Relaxed structures: I222 Ag2BaSnS4(010) on F-43m GaAs(111)A

2 cells of Ag2BaSnS4(010) on 8 of GaAs(111)A, with [001] along [10-1]; the film is strained by +1.1% and −1.2% in the plane and +0.0% along its normal. The learned potential PET-MAD placed the film on the substrate, for up to three pairs of terminations. DFT then relaxed up to 6 Å on each side of the interface, with the rest of the substrate held and the rest of the film rigid, and the same atoms of each slab alone.

The interface (28 Ag, 56 As, 14 Ba, 56 Ga, 56 S and 14 Sn atoms), relaxed in r2SCAN+rVV10:
224
Lattice="7.9899 0 0 0 13.8389 0 0 0 60.48" pbc="T T F"
As 4.051 2.331 6.657
As 7.944 2.33 6.659
As 5.997 5.704 6.655
As 3.949 9.249 6.659
As 0.056 9.25 6.657
As 2.002 12.624 6.655
Ga 5.997 3.459 7.734
Ga 2.002 10.379 7.734
Ga 0.418 0.232 7.756
Ga 3.59 0.231 7.753
Ga 2.004 2.982 7.753
Ga 4.413 7.151 7.756
Ga 7.585 7.151 7.753
Ga 5.999 9.901 7.753
As 2 3.481 10.163
As 5.994 3.458 10.188
As 0.018 6.909 10.166
As 3.98 6.908 10.165
As 1.999 10.378 10.188
As 5.995 10.4 10.163
As 4.013 13.829 10.166
As 7.974 13.827 10.165
Ga 1.998 1.155 10.99
Ga 5.993 1.17 10.986
Ga 4.011 4.605 10.987
Ga 7.975 4.605 10.986
Ga 1.998 8.089 10.986
Ga 5.993 8.075 10.99
Ga 0.016 11.524 10.987
Ga 3.98 11.525 10.986
As 1.998 1.153 13.444
As 5.992 1.153 13.444
As 0 4.613 13.444
As 3.995 4.613 13.444
As 1.998 8.073 13.444
As 5.992 8.073 13.444
As 0 11.532 13.444
As 3.995 11.532 13.444
Ga 0 2.307 14.26
Ga 3.995 2.307 14.26
Ga 1.998 5.766 14.26
Ga 5.992 5.766 14.26
Ga 0 9.226 14.26
Ga 3.995 9.226 14.26
Ga 1.998 12.686 14.26
Ga 5.992 12.686 14.26
As 0 2.307 16.706
As 3.995 2.307 16.706
As 1.998 5.766 16.706
As 5.992 5.766 16.706
As 0 9.226 16.706
As 3.995 9.226 16.706
As 1.998 12.686 16.706
As 5.992 12.686 16.706
Ga 0 0 17.521
Ga 3.995 0 17.521
Ga 1.998 3.46 17.521
Ga 5.992 3.46 17.521
Ga 0 6.919 17.521
Ga 3.995 6.919 17.521
Ga 1.998 10.379 17.521
Ga 5.992 10.379 17.521
As 0 0 19.968
As 3.995 0 19.968
As 1.998 3.46 19.968
As 5.992 3.46 19.968
As 0 6.919 19.968
As 3.995 6.919 19.968
As 1.998 10.379 19.968
As 5.992 10.379 19.968
Ga 1.998 1.153 20.783
Ga 5.992 1.153 20.783
Ga 0 4.613 20.783
Ga 3.995 4.613 20.783
Ga 1.998 8.073 20.783
Ga 5.992 8.073 20.783
Ga 0 11.532 20.783
Ga 3.995 11.532 20.783
As 1.998 1.153 23.23
As 5.992 1.153 23.23
As 0 4.613 23.23
As 3.995 4.613 23.23
As 1.998 8.073 23.23
As 5.992 8.073 23.23
As 0 11.532 23.23
As 3.995 11.532 23.23
Ga 5.993 12.678 23.941
Ga 6.021 5.778 23.959
Ga 0.007 9.219 23.983
Ga 3.998 2.313 24.06
Ga 7.96 2.319 24.099
Ga 1.988 5.776 24.136
Ga 3.987 9.2 24.081
Ga 1.999 12.695 24.107
As 6.217 5.913 26.346
As 5.97 12.593 26.322
As 0.055 9.293 26.383
As 3.946 2.389 26.524
As 3.969 9.079 26.54
As 7.73 2.35 26.59
As 2.009 12.752 26.618
As 2.031 5.753 26.662
Ga 4.126 0.042 27.211
Ga 5.971 10.287 27.172
Ga 1.82 3.366 27.276
Ga 2.032 10.384 27.291
Ga 7.847 13.822 27.254
Ga 4.204 6.685 27.432
Ga 5.763 3.809 27.453
Ga 0.111 7.119 27.484
As 5.012 5.291 29.444
S 6.029 10.03 29.396
S 4.738 13.561 29.419
S 1.861 3.055 29.583
S 1.969 10.125 29.577
As 7.027 13.52 29.617
Sn 0.062 8.436 30.063
Ag 2.76 5.227 30.607
Sn 0.241 1.725 30.859
Ag 7.079 5.656 30.932
Ag 1.775 12.152 30.905
Ba 4.394 2.127 31.216
Ba 4.157 8.409 31.207
Ag 6.856 11.668 31.359
S 1.296 6.816 31.694
S 1.754 0.367 32.19
S 7.096 3.267 32.291
S 7.416 9.536 32.356
S 2.976 10.679 33.143
S 5.746 13.508 33.103
S 2.831 3.817 33.229
S 5.704 6.571 33.197
Ag 2.827 1.741 34.546
Ag 5.989 1.746 34.485
Sn 4.32 5.171 34.53
Ba 0.34 5.301 34.486
Ag 6.063 8.713 34.451
Ba 0.36 12.055 34.475
Sn 4.355 12.127 34.498
Ag 2.897 8.717 34.618
S 5.71 3.792 35.891
S 2.978 6.62 35.89
S 5.71 10.711 35.891
S 2.978 13.54 35.89
S 6.962 0.346 36.693
S 1.725 3.147 36.693
S 6.962 7.266 36.693
S 1.725 10.066 36.693
Sn 0.349 1.746 38.08
Ba 4.342 1.746 38.084
Ag 1.858 5.205 38.071
Ag 6.821 5.212 38.076
Sn 0.349 8.666 38.08
Ba 4.342 8.666 38.084
Ag 1.858 12.125 38.071
Ag 6.821 12.131 38.076
S 1.715 0.332 39.464
S 6.973 3.161 39.464
S 1.715 7.252 39.464
S 6.973 10.08 39.464
S 2.967 3.806 40.267
S 5.72 6.606 40.267
S 2.967 10.726 40.267
S 5.72 13.526 40.267
Ag 5.853 1.745 41.645
Ag 2.826 1.752 41.65
Ag 2.826 8.671 41.65
Ag 5.853 8.665 41.645
Ba 0.347 5.206 41.657
Sn 4.344 5.206 41.654
Ba 0.347 12.126 41.657
Sn 4.344 12.125 41.654
S 5.71 3.792 43.038
S 2.978 6.62 43.038
S 5.71 10.711 43.038
S 2.978 13.54 43.038
S 6.962 0.346 43.84
S 1.725 3.147 43.84
S 6.962 7.266 43.84
S 1.725 10.066 43.84
Sn 0.349 1.746 45.227
Ba 4.342 1.746 45.231
Ag 1.858 5.205 45.218
Ag 6.821 5.212 45.223
Sn 0.349 8.666 45.227
Ba 4.342 8.666 45.231
Ag 1.858 12.125 45.218
Ag 6.821 12.131 45.223
S 1.715 0.332 46.611
S 6.973 3.161 46.611
S 1.715 7.252 46.611
S 6.973 10.08 46.611
S 2.967 3.806 47.414
S 5.72 6.606 47.414
S 2.967 10.726 47.414
S 5.72 13.526 47.414
Ag 5.859 1.718 48.806
Ag 2.826 1.78 48.812
Ba 0.346 5.206 48.842
Sn 4.343 5.207 48.798
Ag 5.859 8.637 48.806
Ag 2.826 8.699 48.812
Ba 0.346 12.125 48.842
Sn 4.343 12.127 48.798
S 5.71 3.772 50.158
S 2.971 6.64 50.157
S 5.71 10.691 50.158
S 2.971 13.559 50.157
S 6.982 0.257 51.165
S 1.698 3.235 51.165
S 6.982 7.176 51.165
S 1.698 10.155 51.165
Ba 4.337 1.74 52.293
Ba 4.337 8.659 52.293
Ag 6.884 5.068 52.404
Ag 1.79 5.346 52.402
Ag 6.884 11.987 52.404
Ag 1.79 12.265 52.402
Sn 0.341 1.75 52.565
Sn 0.341 8.669 52.565
S 1.871 0.403 53.818
S 6.801 3.093 53.82
S 1.871 7.322 53.818
S 6.801 10.012 53.82

The strained slab of I222 Ag2BaSnS4(010) alone (28 Ag, 14 Ba, 56 S and 14 Sn atoms), relaxed in r2SCAN+rVV10:
112
Lattice="7.9899 0 0 0 13.8389 0 0 0 38.4" pbc="T T F"
S 6.816 0.397 7.034
S 1.892 3.086 7.035
S 6.817 7.314 7.034
S 1.892 10.005 7.032
Sn 0.358 1.74 8.286
Sn 0.358 8.66 8.285
Ag 1.801 5.065 8.448
Ag 6.899 5.338 8.448
Ag 1.801 11.982 8.446
Ag 6.899 12.259 8.448
Ba 4.353 1.741 8.561
Ba 4.353 8.66 8.559
S 1.71 0.253 9.687
S 6.998 3.23 9.689
S 1.708 7.175 9.688
S 6.996 10.15 9.688
S 2.981 3.775 10.693
S 5.731 6.63 10.695
S 2.98 10.695 10.693
S 5.731 13.549 10.695
Ag 2.838 1.716 12.036
Ag 5.868 1.772 12.031
Ba 0.359 5.202 12.02
Ag 2.832 8.628 12.023
Ag 5.868 8.693 12.03
Ba 0.359 12.122 12.019
Sn 4.355 5.201 12.057
Sn 4.355 12.12 12.057
S 5.722 3.787 13.439
S 2.989 6.616 13.438
S 5.722 10.707 13.439
S 2.989 13.535 13.438
S 6.973 0.342 14.241
S 1.736 3.142 14.241
S 6.973 7.261 14.241
S 1.736 10.061 14.241
Sn 0.36 1.741 15.628
Ba 4.354 1.742 15.632
Ag 1.87 5.2 15.619
Ag 6.832 5.207 15.624
Sn 0.36 8.661 15.628
Ba 4.354 8.661 15.632
Ag 1.87 12.12 15.619
Ag 6.832 12.127 15.624
S 1.727 0.328 17.012
S 6.984 3.156 17.012
S 1.727 7.247 17.012
S 6.984 10.075 17.012
S 2.978 3.801 17.815
S 5.731 6.602 17.815
S 2.978 10.721 17.815
S 5.731 13.521 17.815
Ag 2.837 1.747 19.198
Ag 5.865 1.741 19.193
Ba 0.359 5.201 19.205
Sn 4.355 5.201 19.202
Ag 2.837 8.667 19.198
Ag 5.865 8.66 19.193
Ba 0.359 12.121 19.205
Sn 4.355 12.121 19.202
S 5.722 3.787 20.586
S 2.989 6.616 20.585
S 5.722 10.707 20.586
S 2.989 13.535 20.585
S 6.973 0.342 21.388
S 1.736 3.142 21.388
S 6.973 7.261 21.388
S 1.736 10.061 21.388
Sn 0.36 1.741 22.775
Ba 4.354 1.742 22.779
Ag 1.87 5.2 22.766
Ag 6.832 5.207 22.771
Sn 0.36 8.661 22.775
Ba 4.354 8.661 22.779
Ag 1.87 12.12 22.766
Ag 6.832 12.127 22.771
S 1.727 0.328 24.159
S 6.984 3.156 24.159
S 1.727 7.247 24.159
S 6.984 10.075 24.159
S 2.978 3.801 24.962
S 5.731 6.602 24.962
S 2.978 10.721 24.962
S 5.731 13.521 24.962
Sn 4.354 5.203 26.346
Sn 4.354 12.122 26.346
Ag 5.871 1.713 26.354
Ag 2.837 1.775 26.36
Ba 0.357 5.201 26.39
Ag 5.871 8.633 26.354
Ag 2.837 8.694 26.36
Ba 0.357 12.12 26.39
S 5.722 3.767 27.706
S 2.982 6.635 27.705
S 5.722 10.686 27.706
S 2.982 13.554 27.705
S 6.994 0.252 28.713
S 1.71 3.23 28.713
S 6.994 7.172 28.713
S 1.71 10.15 28.713
Ba 4.349 1.735 29.841
Ba 4.349 8.654 29.841
Ag 6.896 5.063 29.952
Ag 1.802 5.341 29.95
Ag 6.896 11.982 29.952
Ag 1.802 12.261 29.95
Sn 0.353 1.745 30.113
Sn 0.353 8.664 30.113
S 1.882 0.398 31.366
S 6.812 3.088 31.368
S 1.882 7.317 31.366
S 6.812 10.008 31.368

The interface (28 Ag, 56 As, 14 Ba, 56 Ga, 56 S and 14 Sn atoms), relaxed in r2SCAN+rVV10:
224
Lattice="7.9899 0 0 0 13.8389 0 0 0 61.44" pbc="T T F"
Ga 0 0.002 6.713
Ga 3.995 6.921 6.713
As 4 2.304 7.58
As 0.005 9.223 7.58
As 0.001 2.205 8.003
As 2.091 5.816 8
As 5.91 5.815 7.995
As 3.996 9.124 8.003
As 1.915 12.734 7.995
As 6.086 12.735 8
Ga 3.998 0.146 8.662
Ga 2.131 3.382 8.656
Ga 5.864 3.388 8.661
Ga 0.003 7.066 8.662
Ga 1.869 10.307 8.661
Ga 6.126 10.302 8.656
Ga 0.01 0 9.223
Ga 4.005 6.919 9.223
As 1.994 3.462 11.185
As 5.997 3.462 11.189
As 0.002 6.913 11.189
As 2.002 10.381 11.189
As 5.989 10.381 11.185
As 3.997 13.833 11.189
As 0.001 0.001 11.524
As 3.996 6.92 11.524
Ga 1.998 1.153 12.078
Ga 5.992 1.153 12.078
Ga 0 4.613 12.078
Ga 3.995 4.613 12.078
Ga 1.998 8.073 12.078
Ga 5.992 8.073 12.078
Ga 0 11.532 12.078
Ga 3.995 11.532 12.078
As 1.998 1.153 14.524
As 5.992 1.153 14.524
As 0 4.613 14.524
As 3.995 4.613 14.524
As 1.998 8.073 14.524
As 5.992 8.073 14.524
As 0 11.532 14.524
As 3.995 11.532 14.524
Ga 0 2.307 15.339
Ga 3.995 2.307 15.339
Ga 1.998 5.766 15.339
Ga 5.992 5.766 15.339
Ga 0 9.226 15.339
Ga 3.995 9.226 15.339
Ga 1.998 12.686 15.339
Ga 5.992 12.686 15.339
As 0 2.307 17.786
As 3.995 2.307 17.786
As 1.998 5.766 17.786
As 5.992 5.766 17.786
As 0 9.226 17.786
As 3.995 9.226 17.786
As 1.998 12.686 17.786
As 5.992 12.686 17.786
Ga 0 0 18.601
Ga 3.995 0 18.601
Ga 1.998 3.46 18.601
Ga 5.992 3.46 18.601
Ga 0 6.919 18.601
Ga 3.995 6.919 18.601
Ga 1.998 10.379 18.601
Ga 5.992 10.379 18.601
As 0 0 21.048
As 3.995 0 21.048
As 1.998 3.46 21.048
As 5.992 3.46 21.048
As 0 6.919 21.048
As 3.995 6.919 21.048
As 1.998 10.379 21.048
As 5.992 10.379 21.048
Ga 1.998 1.153 21.863
Ga 5.992 1.153 21.863
Ga 0 4.613 21.863
Ga 3.995 4.613 21.863
Ga 1.998 8.073 21.863
Ga 5.992 8.073 21.863
Ga 0 11.532 21.863
Ga 3.995 11.532 21.863
As 2 1.138 24.302
As 6.02 1.142 24.319
As 4.008 4.63 24.301
As 7.982 4.612 24.332
As 2.016 8.078 24.294
As 5.989 8.071 24.306
As 7.965 11.549 24.318
As 4.003 11.565 24.324
Ga 4.008 2.309 25.056
Ga 2.006 5.772 25.136
Ga 0.009 9.227 25.082
Ga 4.003 9.255 25.134
Ga 0.026 2.293 25.176
Ga 5.986 5.784 25.204
Ga 1.976 12.675 25.174
Ga 5.994 12.702 25.259
As 3.982 2.301 27.507
As 2.269 5.905 27.634
As 4.002 8.935 27.567
As 0.015 9.201 27.593
As 0.021 2.043 27.677
Ga 1.87 3.553 27.689
As 5.737 5.907 27.695
Ga 0.005 6.716 27.7
Ga 2.169 10.445 27.683
As 1.684 12.783 27.66
As 6.199 12.829 27.744
Ga 6.101 3.524 27.922
Ga 5.839 10.444 27.95
Ga 3.931 13.679 27.92
S 3.238 0.389 30.369
S 3.12 7.383 30.423
S 6.147 3.338 30.46
S 6.105 10.19 30.476
Ba 0.654 1.784 31.625
Sn 4.649 1.868 31.663
Sn 4.571 8.761 31.704
Ag 3.134 5.389 31.771
Ag 6.043 5.352 31.778
Ba 0.647 8.779 31.811
Ag 6.079 12.227 31.762
Ag 3.179 12.298 31.813
S 6.065 0.444 33.033
S 3.189 3.294 32.982
S 6.024 7.375 33.089
S 3.228 10.254 33.094
S 7.278 3.889 33.963
S 2.006 6.746 34.007
S 7.262 10.837 33.991
S 2.004 13.689 33.979
Ag 2.131 1.9 35.333
Ag 7.145 1.854 35.341
Ba 4.635 5.316 35.348
Sn 0.628 5.318 35.358
Ag 2.137 8.789 35.372
Ag 7.131 8.791 35.365
Sn 0.646 12.254 35.358
Ba 4.639 12.258 35.362
S 2.007 3.917 36.74
S 7.265 6.745 36.74
S 2.007 10.836 36.74
S 7.265 13.664 36.74
S 3.259 0.471 37.543
S 6.012 3.271 37.542
S 3.259 7.39 37.543
S 6.012 10.191 37.542
Ba 0.64 1.871 38.933
Sn 4.636 1.871 38.93
Ag 3.118 5.336 38.926
Ag 6.146 5.33 38.92
Ba 0.64 8.79 38.933
Sn 4.636 8.79 38.93
Ag 6.146 12.249 38.92
Ag 3.118 12.256 38.926
S 6.002 0.457 40.314
S 3.27 3.285 40.313
S 6.002 7.376 40.314
S 3.27 10.205 40.313
S 7.254 3.931 41.116
S 2.017 6.731 41.116
S 7.254 10.85 41.116
S 2.017 13.65 41.116
Ag 2.151 1.87 42.494
Ag 7.113 1.876 42.499
Sn 0.641 5.33 42.503
Ba 4.635 5.331 42.507
Ag 2.151 8.789 42.494
Ag 7.113 8.796 42.499
Sn 0.641 12.25 42.503
Ba 4.635 12.25 42.507
S 2.007 3.917 43.887
S 7.265 6.745 43.887
S 2.007 10.836 43.887
S 7.265 13.664 43.887
S 3.259 0.471 44.69
S 6.012 3.271 44.69
S 3.259 7.39 44.69
S 6.012 10.191 44.69
Ba 0.64 1.871 46.08
Sn 4.636 1.871 46.077
Ag 3.118 5.336 46.073
Ag 6.146 5.33 46.068
Ba 0.64 8.79 46.08
Sn 4.636 8.79 46.077
Ag 6.146 12.249 46.068
Ag 3.118 12.256 46.073
S 6.002 0.457 47.461
S 3.27 3.285 47.461
S 6.002 7.376 47.461
S 3.27 10.205 47.461
S 7.254 3.931 48.263
S 2.017 6.731 48.263
S 7.254 10.85 48.263
S 2.017 13.65 48.263
Sn 0.64 5.332 49.647
Sn 0.64 12.251 49.647
Ag 2.156 1.843 49.656
Ag 7.113 1.904 49.662
Ba 4.633 5.33 49.692
Ag 2.156 8.762 49.656
Ag 7.113 8.824 49.662
Ba 4.633 12.25 49.692
S 2.008 3.896 51.007
S 7.258 6.764 51.006
S 2.008 10.816 51.007
S 7.258 13.684 51.006
S 3.279 0.381 52.015
S 5.986 3.36 52.015
S 3.279 7.301 52.015
S 5.986 10.279 52.015
Ba 0.635 1.864 53.142
Ba 0.635 8.784 53.142
Ag 3.182 5.192 53.254
Ag 6.077 5.471 53.252
Ag 3.182 12.112 53.254
Ag 6.077 12.39 53.252
Sn 4.628 1.874 53.414
Sn 4.628 8.793 53.414
S 6.158 0.527 54.667
S 3.098 3.217 54.67
S 6.158 7.447 54.667
S 3.098 10.137 54.67
